Relaxed surfaces of SiAuBe7 (P-3m1)

Miller indices refer to the conventional cell with roughly a = 4.3 Å, c = 10.6 Å. A slab's termination, or an adsorbate's site, needn't be the most stable one. Unless it was free, the lattice is the bulk crystal's, which may come from another functional.

A (0001) slab (4 Au, 28 Be and 4 Si atoms), relaxed in r2SCAN:
36
Lattice="4.3079 0 0 0 7.4614 0 0 0 25.1005" pbc="T T F"
Be 0 0.127 7.274
Si 2.154 6.411 7.606
Si 0 2.4 7.746
Be 1.083 4.367 8.678
Be 3.225 4.367 8.678
Be 2.154 2.507 8.879
Be 1.082 0.642 9.042
Be 3.226 0.642 9.042
Be 0 6.238 8.959
Au 0 2.492 10.434
Au 2.154 6.224 10.395
Be 0 4.944 10.735
Be 2.154 1.276 10.83
Be 2.154 3.743 11.306
Be 0 7.446 11.303
Be 0 3.73 12.521
Be 2.154 0.001 12.579
Be 1.077 1.865 12.55
Be 3.231 1.865 12.55
Be 1.077 5.596 12.55
Be 3.231 5.596 12.55
Be 2.154 3.746 13.798
Be 0 7.449 13.794
Be 0 2.455 14.271
Be 2.154 6.248 14.366
Au 2.154 1.239 14.667
Au 0 4.969 14.706
Be 1.072 3.089 16.059
Be 3.236 3.089 16.059
Be 2.154 4.954 16.142
Be 0 1.223 16.222
Be 1.071 6.825 16.423
Be 3.237 6.825 16.423
Si 2.154 1.331 17.354
Si 0 4.781 17.495
Be 2.154 3.604 17.827

A (0001) slab (2 Au, 14 Be and 2 Si atoms), relaxed in r2SCAN with the first 7 atoms held:
18
Lattice="4.3079 0 0 -2.1539 3.7307 0 0 0 24.8648" pbc="T T F"
Be 2.154 1.244 10.786
Be 0 0 11.351
Be 2.154 0 12.55
Be -1.077 1.865 12.55
Be 1.077 1.865 12.55
Be 0 0 13.749
Be 0 2.487 14.315
Be 0 0 7.276
Si 0 2.487 7.464
Be 1.068 0.617 9.016
Be 3.24 0.617 9.016
Be 2.154 2.498 9.016
Au 0 2.487 10.369
Au 2.154 1.244 14.602
Be 0 1.246 16.323
Be -1.075 3.108 16.323
Be 1.075 3.108 16.323
Si 2.154 1.244 17.235
